Relaxed structures from a DFT study of the reaction C11H19O2* + H2 → Hthd + H* at a full inhibitor layer of 2,2,6,6-tetramethyl-3,5-heptanedione (enol) (bound by Hthd + NH2* → C11H19O2* + NH3; 1.7 per nm²) on amorphous Si3N4 with 4.3 NH2 and 4.3 NH per nm²

They can include metastable forms and reference structures, such as a clean host or a free molecule. Learned potentials proposed many of the starting structures, and made any amorphous part.

A slab (C22H62N44O4Si31), relaxed in r2SCAN+rVV10 with the first 39 atoms held:
163
Lattice="10.7284 0 0 0.5929 10.8538 0 0 0 30" pbc="T T F"
H 2.188 4.547 6
H 5.754 2.33 6.18
H 10.494 4.261 6.169
H 3.997 7.335 6.398
H 6.981 8.052 6.417
H 3.483 2.948 6.589
H 6.258 10.457 6.727
H 5.228 4.859 6.786
Si 1.007 4.577 6.898
H 1.956 8.568 7.009
H 10.335 1.802 7.178
N 3.734 6.919 7.282
Si 5.192 1.868 7.478
N 3.711 2.662 7.536
N 8.811 6.255 7.483
H 2.967 10.382 7.474
N 5.474 0.144 7.553
H 8.732 0.884 7.606
H 11.187 8.916 7.608
N 0.959 6.191 7.706
Si 7.428 7.49 7.714
N 8.138 0.096 7.828
Si 4.791 5.75 7.882
Si 2.231 7.385 7.867
N 10.335 8.554 8.019
N 1.193 3.546 8.275
Si 10.277 6.88 8.401
N 3.258 10.443 8.433
Si 10.619 2.415 8.501
N 6.178 6.616 8.522
Si 6.697 0.455 8.707
N 6.376 2.136 8.839
Si 2.889 3.427 8.774
Si 9.291 9.658 8.783
Si 8.696 4.95 8.914
N 7.897 8.588 8.904
N 9.094 3.269 8.985
N 3.942 4.813 9.137
N 2.371 7.853 9.543
Si 2.251 0.795 9.612
N 0.527 1.13 9.562
Si 3.48 9.258 9.632
Si 7.499 3.03 9.841
N 9.787 5.987 9.782
N 7.27 4.744 9.883
N 3.064 2.265 10.002
N 4.984 8.637 9.98
Si 6.632 8.931 10.019
Si 6.421 6.202 10.218
N 7.101 10.533 10.349
N 9.643 10.492 10.323
Si 3.923 5.091 10.822
N 3.408 10.562 10.804
Si 10.523 0.246 10.904
Si 1.983 7.079 11.121
N 5.006 6.286 11.217
N 6.968 7.636 11.16
N 2.31 5.349 11.296
Si 10.034 5.745 11.429
N 7.8 2.464 11.46
Si 8.423 10.279 11.514
Si 3.653 2.453 11.623
N 4.639 3.791 11.606
Si 4.774 7.959 11.616
N 0.958 9.661 11.62
N 10.524 4.108 11.734
N 0.393 7.034 11.792
N 3.081 8.022 12.127
N 4.739 1.268 12.231
N 10.488 1.356 12.272
Si 9.447 2.787 12.259
Si 4.36 10.716 12.251
Si 1.419 4.25 12.361
N 8.659 5.944 12.434
N 8.965 8.807 12.385
Si 6.464 1.739 12.526
H 5.115 4.002 12.479
Si 10.652 8.553 12.48
N 2.215 2.707 12.591
Si 7.941 7.455 12.561
N 5.228 9.294 12.659
Si 2.156 9.363 12.838
N 7.26 0.263 12.877
H 6.165 9.51 12.978
Si 1.273 1.386 13.215
H 8.585 5.281 13.201
N 2.93 10.849 13.302
H 4.775 6.193 13.533
H 7.775 0.172 13.75
N 6.277 2.831 13.828
N 9.116 3.255 13.894
N 0.909 8.826 13.89
N 1.223 4.832 13.973
O 7.009 7.437 13.967
H 0.814 5.754 14.084
H 7.101 3.319 14.166
H 9.94 3.74 14.25
H 8.973 2.448 14.499
H 5.628 2.578 14.559
H 2.031 4.735 14.569
H 4.724 4.81 14.617
C 4.558 5.887 14.552
H 3.504 6.104 14.734
H 0.944 8.176 14.658
O 0.863 1.715 14.796
H 4.881 8.607 14.792
O 9.843 7.017 14.874
H 3.192 2.689 14.957
C 6.858 6.725 15.09
O 9.019 0.674 15.192
H 3.406 0.1 15.391
C 5.412 6.638 15.574
C 4.873 8.067 15.737
C 7.857 6.189 15.843
C 9.276 6.439 15.799
H 7.543 10.232 15.885
C 3.114 2.778 16.041
C 1.042 1.335 16.051
H 1.294 6.344 16.133
H 3.842 8.014 16.097
H 10.822 4.133 16.186
C 9.411 0.512 16.348
H 2.577 3.7 16.277
H 8.689 8.995 16.38
C 3.283 0.313 16.451
H 4.12 2.867 16.46
H 5.461 8.626 16.469
C 2.423 1.569 16.676
H 7.523 5.639 16.705
C 8.088 9.832 16.741
C 10.756 0.799 16.788
H 7.077 1.692 16.794
H 4.267 0.464 16.904
H 9.224 3.979 16.925
H 5.619 4.892 16.882
C 5.264 5.926 16.921
H 3.41 10.298 16.919
C 10.199 4.463 17.02
C 10.075 5.993 17.045
C 0.734 6.631 17.023
H 0.668 7.722 17.04
H 4.202 5.896 17.176
C 8.372 0.051 17.391
H 7.365 9.454 17.468
C 7.515 1.288 17.711
H 5.788 6.45 17.723
H 0.256 0.587 17.818
H 1.301 6.307 17.9
H 10.654 4.118 17.954
C 2.333 1.818 18.188
H 8.112 2.07 18.187
C 9.358 6.418 18.338
H 9.083 7.473 18.317
H 6.706 1.015 18.394
H 1.648 2.635 18.422
H 8.454 5.835 18.521
H 10.278 9.551 18.49
H 3.326 2.088 18.556
H 2.018 0.93 18.736
C 9.573 10.363 18.685
H 10.027 6.258 19.187
H 9.499 0.285 19.251
H 8.779 9.97 19.325

A slab (C22H64N44O4Si31), relaxed in r2SCAN+rVV10 with the first 39 atoms held:
165
Lattice="10.7284 0 0 0.5929 10.8538 0 0 0 30" pbc="T T F"
H 2.188 4.547 6
H 5.754 2.33 6.18
H 10.494 4.261 6.169
H 3.997 7.335 6.398
H 6.981 8.052 6.417
H 3.483 2.948 6.589
H 6.258 10.457 6.727
H 5.228 4.859 6.786
Si 1.007 4.577 6.898
H 1.956 8.568 7.009
H 10.335 1.802 7.178
N 3.734 6.919 7.282
Si 5.192 1.868 7.478
N 3.711 2.662 7.536
N 8.811 6.255 7.483
H 2.967 10.382 7.474
N 5.474 0.144 7.553
H 8.732 0.884 7.606
H 11.187 8.916 7.608
N 0.959 6.191 7.706
Si 7.428 7.49 7.714
N 8.138 0.096 7.828
Si 4.791 5.75 7.882
Si 2.231 7.385 7.867
N 10.335 8.554 8.019
N 1.193 3.546 8.275
Si 10.277 6.88 8.401
N 3.258 10.443 8.433
Si 10.619 2.415 8.501
N 6.178 6.616 8.522
Si 6.697 0.455 8.707
N 6.376 2.136 8.839
Si 2.889 3.427 8.774
Si 9.291 9.658 8.783
Si 8.696 4.95 8.914
N 7.897 8.588 8.904
N 9.094 3.269 8.985
N 3.942 4.813 9.137
N 2.371 7.853 9.543
Si 2.249 0.794 9.614
N 0.525 1.13 9.563
Si 3.479 9.259 9.634
Si 7.5 3.03 9.838
N 9.79 5.984 9.779
N 7.269 4.743 9.88
N 3.062 2.264 10.003
N 4.983 8.638 9.985
Si 6.632 8.929 10.02
Si 6.418 6.2 10.216
N 9.641 10.489 10.325
N 7.1 10.532 10.353
Si 3.923 5.089 10.823
N 3.406 10.562 10.81
Si 10.521 0.246 10.904
Si 1.984 7.078 11.121
N 5.005 6.285 11.219
N 6.97 7.632 11.154
N 2.311 5.348 11.296
Si 10.043 5.74 11.423
N 7.802 2.461 11.452
Si 8.422 10.278 11.518
Si 3.65 2.449 11.625
N 4.634 3.787 11.606
Si 4.771 7.957 11.62
N 0.956 9.661 11.618
N 10.535 4.103 11.726
N 0.394 7.034 11.789
N 3.077 8.023 12.129
N 4.738 1.265 12.234
N 10.482 1.352 12.275
Si 9.448 2.789 12.253
Si 4.359 10.712 12.26
Si 1.424 4.245 12.36
N 8.666 5.932 12.42
N 8.959 8.802 12.389
Si 6.465 1.747 12.522
H 5.116 3.992 12.479
Si 10.649 8.55 12.476
N 2.21 2.7 12.594
Si 7.942 7.437 12.55
N 5.223 9.287 12.673
Si 2.151 9.365 12.838
N 7.268 0.274 12.88
H 6.163 9.501 12.985
Si 1.264 1.385 13.224
H 8.588 5.265 13.184
N 2.928 10.847 13.315
H 4.739 6.255 13.55
H 7.742 0.163 13.77
N 6.282 2.865 13.803
N 9.115 3.284 13.875
O 6.99 7.366 13.939
N 0.898 8.836 13.89
N 1.237 4.834 13.972
H 7.12 3.348 14.116
H 0.804 5.745 14.082
H 9.945 3.755 14.236
H 8.935 2.5 14.503
H 2.066 4.782 14.546
H 5.682 2.589 14.566
H 4.651 4.834 14.579
C 4.533 5.92 14.56
H 0.932 8.186 14.658
O 0.776 1.687 14.793
H 3.523 1.742 14.757
H 3.495 6.178 14.779
O 9.871 6.995 14.847
H 4.954 8.601 14.909
C 6.877 6.679 15.08
H 8.658 9.213 15.185
O 8.778 0.987 15.509
H 2.985 3.231 15.547
H 7.987 9.327 15.485
C 5.442 6.587 15.591
C 3.362 2.222 15.72
H 3.507 10.354 15.747
C 7.891 6.194 15.848
C 9.307 6.447 15.792
C 4.97 8.029 15.836
C 0.992 1.362 16.06
H 10.931 4.195 16.134
H 1.323 6.442 16.121
H 4.327 2.303 16.228
H 3.958 8.005 16.249
H 6.614 0.293 16.632
C 9.283 0.933 16.629
C 2.421 1.421 16.618
H 5.619 8.534 16.557
H 7.565 5.657 16.722
C 3.529 10.832 16.725
H 9.324 3.984 16.832
H 5.658 4.78 16.807
C 10.699 1.021 16.897
C 5.301 5.809 16.902
C 10.286 4.485 16.965
C 10.12 6.01 17.032
C 0.76 6.69 17.02
H 6.771 1.99 17.07
H 0.66 7.778 17.067
H 4.56 10.835 17.089
H 4.24 5.766 17.158
C 6.91 0.968 17.436
H 2.917 10.248 17.416
H 8.875 9.445 17.556
H 5.824 6.293 17.73
C 8.359 0.74 17.858
H 0.26 0.842 17.921
H 10.726 4.121 17.897
H 1.341 6.361 17.885
C 2.457 2.077 18.009
H 2.066 3.096 17.973
H 6.247 0.813 18.291
H 3.495 2.123 18.346
C 9.404 6.369 18.344
C 9.128 10.15 18.348
H 9.12 7.421 18.377
H 8.508 5.768 18.507
H 8.624 2.749 18.669
H 10.155 9.953 18.665
H 1.896 1.519 18.758
C 8.701 1.711 18.995
H 10.08 6.174 19.18
H 8.469 9.963 19.201
H 9.706 1.557 19.391
H 7.997 1.563 19.818

A slab (C22H64N44O4Si31), relaxed in r2SCAN+rVV10 with the first 39 atoms held:
165
Lattice="10.7284 0 0 0.5929 10.8538 0 0 0 30" pbc="T T F"
H 2.188 4.547 6
H 5.754 2.33 6.18
H 10.494 4.261 6.169
H 3.997 7.335 6.398
H 6.981 8.052 6.417
H 3.483 2.948 6.589
H 6.258 10.457 6.727
H 5.228 4.859 6.786
Si 1.007 4.577 6.898
H 1.956 8.568 7.009
H 10.335 1.802 7.178
N 3.734 6.919 7.282
Si 5.192 1.868 7.478
N 3.711 2.662 7.536
N 8.811 6.255 7.483
H 2.967 10.382 7.474
N 5.474 0.144 7.553
H 8.732 0.884 7.606
H 11.187 8.916 7.608
N 0.959 6.191 7.706
Si 7.428 7.49 7.714
N 8.138 0.096 7.828
Si 4.791 5.75 7.882
Si 2.231 7.385 7.867
N 10.335 8.554 8.019
N 1.193 3.546 8.275
Si 10.277 6.88 8.401
N 3.258 10.443 8.433
Si 10.619 2.415 8.501
N 6.178 6.616 8.522
Si 6.697 0.455 8.707
N 6.376 2.136 8.839
Si 2.889 3.427 8.774
Si 9.291 9.658 8.783
Si 8.696 4.95 8.914
N 7.897 8.588 8.904
N 9.094 3.269 8.985
N 3.942 4.813 9.137
N 2.371 7.853 9.543
Si 2.25 0.794 9.614
N 0.526 1.131 9.564
Si 3.48 9.258 9.633
Si 7.499 3.03 9.839
N 9.79 5.984 9.779
N 7.269 4.743 9.88
N 3.062 2.265 10.004
N 4.983 8.637 9.983
Si 6.632 8.93 10.02
Si 6.419 6.2 10.217
N 9.641 10.492 10.324
N 7.1 10.532 10.353
Si 3.923 5.089 10.823
N 3.409 10.561 10.806
Si 10.52 0.248 10.904
Si 1.983 7.077 11.12
N 5.005 6.285 11.219
N 6.969 7.633 11.155
N 2.31 5.347 11.293
Si 10.041 5.74 11.424
N 7.799 2.463 11.455
Si 8.423 10.279 11.517
Si 3.649 2.448 11.626
N 4.632 3.789 11.611
Si 4.771 7.957 11.619
N 0.956 9.661 11.615
N 10.533 4.103 11.728
N 0.394 7.033 11.789
N 3.078 8.022 12.128
N 4.739 1.266 12.234
N 10.48 1.351 12.278
Si 9.447 2.79 12.256
Si 4.36 10.714 12.256
Si 1.423 4.245 12.36
N 8.662 5.933 12.418
N 8.961 8.803 12.385
Si 6.464 1.747 12.524
H 5.11 3.997 12.484
Si 10.65 8.55 12.474
N 2.209 2.697 12.597
Si 7.943 7.441 12.55
N 5.224 9.289 12.668
Si 2.152 9.364 12.834
N 7.268 0.273 12.879
H 6.163 9.503 12.981
Si 1.262 1.382 13.228
H 8.589 5.27 13.186
N 2.926 10.849 13.304
H 4.745 6.257 13.565
H 7.74 0.161 13.77
N 6.277 2.854 13.814
N 9.115 3.285 13.879
O 6.997 7.382 13.943
N 0.901 8.835 13.887
N 1.246 4.831 13.972
H 7.11 3.337 14.137
H 0.825 5.747 14.091
H 9.944 3.757 14.239
H 8.937 2.499 14.505
H 2.073 4.753 14.546
H 5.671 2.57 14.57
H 4.681 4.847 14.613
C 4.544 5.931 14.58
H 0.937 8.182 14.653
O 0.783 1.672 14.801
H 3.281 2.391 14.835
H 3.502 6.172 14.796
O 9.878 6.979 14.833
H 4.954 8.627 14.877
C 6.881 6.708 15.091
H 8.707 9.328 15.271
O 8.78 0.98 15.502
H 8.023 9.179 15.523
H 3.72 10.683 15.466
C 5.444 6.627 15.601
C 9.313 6.46 15.793
C 4.961 8.071 15.814
C 3.225 2.569 15.908
C 7.894 6.227 15.864
C 0.983 1.409 16.085
H 2.805 3.565 16.072
H 10.956 4.231 16.121
H 1.328 6.483 16.116
H 3.944 8.05 16.213
H 4.239 2.57 16.316
C 3.074 0.135 16.509
H 5.599 8.593 16.534
H 6.64 0.182 16.616
C 9.27 0.961 16.63
C 2.405 1.512 16.649
H 7.567 5.708 16.747
H 9.359 3.999 16.833
H 4.086 0.18 16.92
C 10.679 1.092 16.919
H 5.655 4.847 16.857
C 5.303 5.88 16.929
H 6.701 1.9 16.983
C 10.316 4.511 16.959
C 10.132 6.033 17.033
C 0.765 6.727 17.017
H 0.654 7.814 17.063
H 3.103 10.235 17.063
H 4.242 5.846 17.189
C 6.884 0.904 17.395
H 8.975 9.465 17.621
H 5.829 6.38 17.745
C 8.335 0.768 17.849
H 10.768 4.149 17.886
H 1.351 6.405 17.881
H 0.218 0.973 17.956
C 2.415 1.893 18.138
H 6.215 0.751 18.245
H 1.85 2.807 18.325
C 9.418 6.378 18.349
H 3.45 2.063 18.442
H 9.115 7.425 18.386
C 9.167 10.208 18.396
H 8.534 5.761 18.517
H 8.458 2.816 18.589
H 10.192 10.076 18.748
H 2.021 1.1 18.775
C 8.606 1.798 18.952
H 10.101 6.193 19.181
H 8.492 10.014 19.235
H 9.617 1.728 19.355
H 7.909 1.631 19.778

A slab (C22H62N44O4Si31), relaxed in r2SCAN+rVV10 with the first 39 atoms held:
163
Lattice="10.7284 0 0 0.5929 10.8538 0 0 0 30" pbc="T T F"
H 2.188 4.547 6
H 5.754 2.33 6.18
H 10.494 4.261 6.169
H 3.997 7.335 6.398
H 6.981 8.052 6.417
H 3.483 2.948 6.589
H 6.258 10.457 6.727
H 5.228 4.859 6.786
Si 1.007 4.577 6.898
H 1.956 8.568 7.009
H 10.335 1.802 7.178
N 3.734 6.919 7.282
Si 5.192 1.868 7.478
N 3.711 2.662 7.536
N 8.811 6.255 7.483
H 2.967 10.382 7.474
N 5.474 0.144 7.553
H 8.732 0.884 7.606
H 11.187 8.916 7.608
N 0.959 6.191 7.706
Si 7.428 7.49 7.714
N 8.138 0.096 7.828
Si 4.791 5.75 7.882
Si 2.231 7.385 7.867
N 10.335 8.554 8.019
N 1.193 3.546 8.275
Si 10.277 6.88 8.401
N 3.258 10.443 8.433
Si 10.619 2.415 8.501
N 6.178 6.616 8.522
Si 6.697 0.455 8.707
N 6.376 2.136 8.839
Si 2.889 3.427 8.774
Si 9.291 9.658 8.783
Si 8.696 4.95 8.914
N 7.897 8.588 8.904
N 9.094 3.269 8.985
N 3.942 4.813 9.137
N 2.371 7.853 9.543
Si 2.25 0.794 9.613
N 0.526 1.129 9.56
Si 3.479 9.259 9.634
Si 7.499 3.03 9.838
N 9.787 5.987 9.782
N 7.271 4.744 9.883
N 3.063 2.264 10.001
N 4.984 8.638 9.984
Si 6.633 8.93 10.021
Si 6.42 6.202 10.219
N 7.1 10.533 10.349
N 9.642 10.489 10.323
Si 3.922 5.091 10.822
N 3.406 10.562 10.808
Si 10.522 0.245 10.902
Si 1.983 7.079 11.121
N 5.005 6.286 11.218
N 6.969 7.636 11.164
N 2.31 5.35 11.293
Si 10.038 5.746 11.427
N 7.8 2.46 11.452
Si 8.421 10.28 11.515
Si 3.649 2.451 11.622
N 4.634 3.789 11.605
Si 4.772 7.959 11.62
N 0.958 9.663 11.623
N 10.529 4.108 11.732
N 0.393 7.037 11.79
N 3.079 8.023 12.128
N 4.734 1.266 12.232
Si 9.446 2.788 12.248
N 10.483 1.356 12.267
Si 4.357 10.713 12.26
Si 1.422 4.248 12.359
N 8.669 5.946 12.438
N 8.965 8.809 12.39
Si 6.46 1.742 12.518
H 5.115 3.994 12.477
Si 10.652 8.553 12.481
N 2.209 2.703 12.588
Si 7.945 7.452 12.564
N 5.223 9.289 12.671
Si 2.153 9.363 12.842
N 7.251 0.264 12.874
H 6.165 9.511 12.975
Si 1.264 1.386 13.215
H 8.589 5.276 13.199
N 2.927 10.848 13.313
H 4.789 6.234 13.54
H 7.763 0.18 13.75
N 6.278 2.855 13.803
N 9.109 3.27 13.877
N 0.906 8.825 13.892
N 1.243 4.833 13.973
O 7.041 7.42 13.987
H 7.104 3.35 14.125
H 0.825 5.75 14.091
H 9.938 3.737 14.242
H 8.937 2.471 14.484
H 5.643 2.606 14.547
H 2.073 4.761 14.544
H 4.658 4.837 14.596
C 4.555 5.924 14.553
H 3.515 6.197 14.742
H 0.933 8.181 14.667
O 0.819 1.711 14.788
H 3.464 1.939 14.833
O 9.893 6.986 14.934
H 4.971 8.604 14.881
C 6.896 6.679 15.093
O 8.952 0.696 15.167
C 5.454 6.599 15.588
H 3.609 10.416 15.66
C 3.3 2.302 15.847
H 2.89 3.312 15.79
C 7.891 6.129 15.841
C 9.313 6.371 15.826
C 4.985 8.044 15.815
C 0.988 1.28 16.031
H 7.259 10.777 15.98
H 10.888 4.046 16.094
H 1.32 6.271 16.184
H 3.973 8.026 16.226
C 9.313 0.613 16.339
H 4.267 2.358 16.355
H 5.635 8.558 16.529
H 6.752 1.581 16.572
C 2.383 1.382 16.653
H 9.256 3.845 16.748
H 7.545 5.556 16.683
C 3.565 10.817 16.671
C 10.678 0.796 16.767
H 5.625 4.799 16.825
H 8.891 9.038 16.818
C 6.87 0.533 16.861
C 10.228 4.317 16.919
C 5.295 5.838 16.907
C 10.097 5.841 17.051
C 0.754 6.485 17.09
H 4.576 10.842 17.083
H 4.233 5.824 17.163
H 0.682 7.571 17.19
H 2.954 10.152 17.285
C 8.267 0.273 17.417
H 6.127 0.3 17.627
H 5.831 6.317 17.73
C 9.013 9.633 17.726
H 0.17 0.556 17.796
H 10.636 3.906 17.847
H 1.316 6.096 17.943
C 2.331 1.922 18.09
H 1.894 2.922 18.123
H 9.995 9.412 18.151
C 9.37 6.144 18.372
H 3.35 1.983 18.478
H 8.464 2.167 18.483
H 8.469 5.543 18.494
H 9.094 7.194 18.457
H 8.253 9.326 18.45
C 8.46 1.096 18.696
H 1.766 1.276 18.762
H 9.388 0.854 19.215
H 10.036 5.9 19.203
H 7.638 0.892 19.386

A slab (C11H44N44O2Si31), relaxed in r2SCAN+rVV10 with the first 39 atoms held:
132
Lattice="10.7284 0 0 0.5929 10.8538 0 0 0 30" pbc="T T F"
H 2.188 4.547 6
H 5.754 2.33 6.18
H 10.494 4.261 6.169
H 3.997 7.335 6.398
H 6.981 8.052 6.417
H 3.483 2.948 6.589
H 6.258 10.457 6.727
H 5.228 4.859 6.786
Si 1.007 4.577 6.898
H 1.956 8.568 7.009
H 10.335 1.802 7.178
N 3.734 6.919 7.282
Si 5.192 1.868 7.478
N 3.711 2.662 7.536
N 8.811 6.255 7.483
H 2.967 10.382 7.474
N 5.474 0.144 7.553
H 8.732 0.884 7.606
H 11.187 8.916 7.608
N 0.959 6.191 7.706
Si 7.428 7.49 7.714
N 8.138 0.096 7.828
Si 4.791 5.75 7.882
Si 2.231 7.385 7.867
N 10.335 8.554 8.019
N 1.193 3.546 8.275
Si 10.277 6.88 8.401
N 3.258 10.443 8.433
Si 10.619 2.415 8.501
N 6.178 6.616 8.522
Si 6.697 0.455 8.707
N 6.376 2.136 8.839
Si 2.889 3.427 8.774
Si 9.291 9.658 8.783
Si 8.696 4.95 8.914
N 7.897 8.588 8.904
N 9.094 3.269 8.985
N 3.942 4.813 9.137
N 2.371 7.853 9.543
Si 2.256 0.796 9.611
N 0.533 1.129 9.551
Si 3.48 9.261 9.634
Si 7.496 3.033 9.842
N 9.791 5.981 9.785
N 7.27 4.745 9.883
N 3.07 2.265 10
N 4.984 8.636 9.979
Si 6.633 8.93 10.021
Si 6.42 6.203 10.219
N 7.105 10.534 10.35
N 9.647 10.492 10.315
Si 3.92 5.096 10.823
N 3.413 10.566 10.806
Si 10.529 0.246 10.889
Si 1.979 7.083 11.125
N 5.005 6.291 11.222
N 6.981 7.633 11.152
N 2.309 5.354 11.31
Si 10.032 5.744 11.435
N 7.791 2.465 11.465
Si 8.432 10.286 11.505
Si 3.659 2.457 11.62
N 4.65 3.795 11.597
Si 4.76 7.963 11.615
N 0.963 9.663 11.608
N 10.52 4.111 11.771
N 0.388 7.037 11.795
N 3.074 8.03 12.131
N 4.746 1.272 12.23
N 10.48 1.35 12.244
Si 9.447 2.77 12.26
Si 4.357 10.724 12.262
Si 1.427 4.249 12.382
N 8.65 5.944 12.434
N 8.963 8.821 12.389
Si 6.458 1.754 12.531
H 5.106 4.019 12.476
Si 10.654 8.561 12.471
N 2.231 2.714 12.586
Si 7.942 7.46 12.557
N 5.229 9.297 12.648
Si 2.155 9.383 12.839
N 7.294 0.294 12.87
H 6.165 9.495 12.971
Si 1.265 1.407 13.229
H 8.627 5.32 13.235
N 2.344 0.003 13.315
H 4.775 6.292 13.598
H 7.61 0.004 13.783
N 6.268 2.831 13.842
N 9.127 3.203 13.917
N 0.898 8.852 13.884
N 1.238 4.797 14.01
O 7.013 7.466 13.962
H 7.047 3.384 14.174
H 0.804 5.703 14.154
H 9.961 3.639 14.309
H 8.858 2.442 14.529
H 5.558 2.648 14.533
H 0.824 1.724 14.603
H 2.045 4.692 14.608
C 4.553 6.026 14.627
H 0.937 8.199 14.649
H 4.7 4.947 14.727
H 3.501 6.261 14.801
O 9.854 7.024 14.828
H 4.902 8.746 14.806
C 6.868 6.843 15.137
C 5.423 6.789 15.629
C 9.297 6.582 15.83
C 4.922 8.239 15.768
C 7.872 6.378 15.93
H 1.325 6.442 16.099
H 3.907 8.226 16.174
H 10.743 4.286 16.348
H 5.558 8.802 16.457
H 7.544 5.915 16.843
H 0.764 7.915 16.899
H 5.627 5.075 16.977
C 5.268 6.107 16.99
C 0.797 6.826 16.971
C 10.121 6.238 17.09
H 9.214 4.252 17.243
C 10.206 4.707 17.2
H 4.205 6.082 17.238
H 5.781 6.652 17.786
H 1.377 6.562 17.858
H 10.743 4.436 18.113
H 9.27 7.884 18.246
C 9.462 6.814 18.352
H 8.52 6.322 18.595
H 10.133 6.674 19.202
